Relaxed structures: AlAs0.4375P0.5625/Al0.5625Ga0.4375P on GaP(001)

Each layer is strained to the substrate's lattice, and an alloy is one quasirandom cell.

A superlattice of the two layers (Al37As9Ga11P39), relaxed in r2SCAN:
96
Lattice="7.6863 0 0 0 7.6863 0 0 0 33.3907" pbc="T T T"
Al 7.648 0.001 0.718
Al 3.843 3.853 0.744
Al 3.881 7.676 0.705
Al 0.001 3.843 0.758
P 1.928 3.852 2.14
P 5.759 3.852 2.122
As 1.927 7.678 2.138
P 5.758 7.677 2.122
Al 5.728 1.923 3.482
Al 1.961 1.962 3.545
Al 5.763 5.763 3.516
Al 1.922 5.726 3.578
P 3.868 1.927 4.927
As 7.664 1.926 4.942
P 3.866 5.759 4.924
P 7.663 5.758 4.926
Al 3.891 3.846 6.309
Al 3.885 7.684 6.301
Al 7.637 3.892 6.359
Al 7.643 7.636 6.351
As 1.937 3.859 7.753
P 5.748 3.859 7.754
As 1.937 7.67 7.753
P 5.748 7.67 7.753
Al 5.762 1.927 9.111
Al 1.922 1.921 9.198
Al 1.969 5.765 9.245
Al 5.718 5.759 9.158
As 3.87 1.93 10.625
As 7.658 1.931 10.625
P 3.871 5.755 10.623
As 7.66 5.756 10.624
Al 3.894 7.639 12.03
Al 7.675 3.845 12.114
Al 3.855 3.89 12.066
Al 7.634 7.685 12.08
P 1.938 3.861 13.46
P 5.748 3.859 13.48
As 1.939 7.671 13.462
P 5.746 7.67 13.484
Al 5.711 1.925 14.834
Al 1.975 1.965 14.859
Al 1.924 5.724 14.91
Al 5.76 5.761 14.885
P 3.849 1.928 16.276
As 7.68 1.928 16.253
P 3.849 5.759 16.275
P 7.678 5.758 16.27
Al 3.841 7.683 17.648
Ga 3.853 3.848 17.662
Al 7.68 3.88 17.683
Al 0.002 7.649 17.676
P 1.928 3.848 19.033
P 5.761 3.849 19.046
P 1.929 7.681 19.035
P 5.757 7.679 19.033
Al 1.923 1.924 20.401
Ga 5.763 1.921 20.404
Ga 1.931 5.76 20.412
Ga 5.755 5.764 20.415
P 0 1.921 21.772
P 3.843 1.92 21.776
P 0 5.767 21.772
P 3.843 5.767 21.789
Al 7.685 0 23.147
Ga 3.845 3.843 23.146
Ga 7.684 3.846 23.141
Al 3.845 0.003 23.153
P 1.922 0.001 24.518
P 5.765 0 24.521
P 1.92 3.842 24.516
P 5.766 3.841 24.518
Al 1.922 1.923 25.89
Al 5.765 1.922 25.894
Al 1.921 5.763 25.887
Ga 5.763 5.76 25.891
P 0.002 1.921 27.263
P 3.842 1.921 27.265
P 0.001 5.765 27.263
P 3.841 5.766 27.263
Al -0.001 0 28.638
Al 0.003 3.844 28.63
Ga 3.842 3.847 28.637
Al 3.845 7.685 28.642
P 1.921 0.001 30.01
P 5.767 0.001 30.012
P 1.919 3.841 30.009
P 5.768 3.842 29.994
Al 1.923 1.921 31.387
Ga 5.763 1.932 31.377
Ga 1.917 5.763 31.378
Ga 5.77 5.753 31.369
P 3.849 5.755 32.738
P 3.847 1.931 32.756
P 7.682 1.933 32.755
P 7.681 5.755 32.755
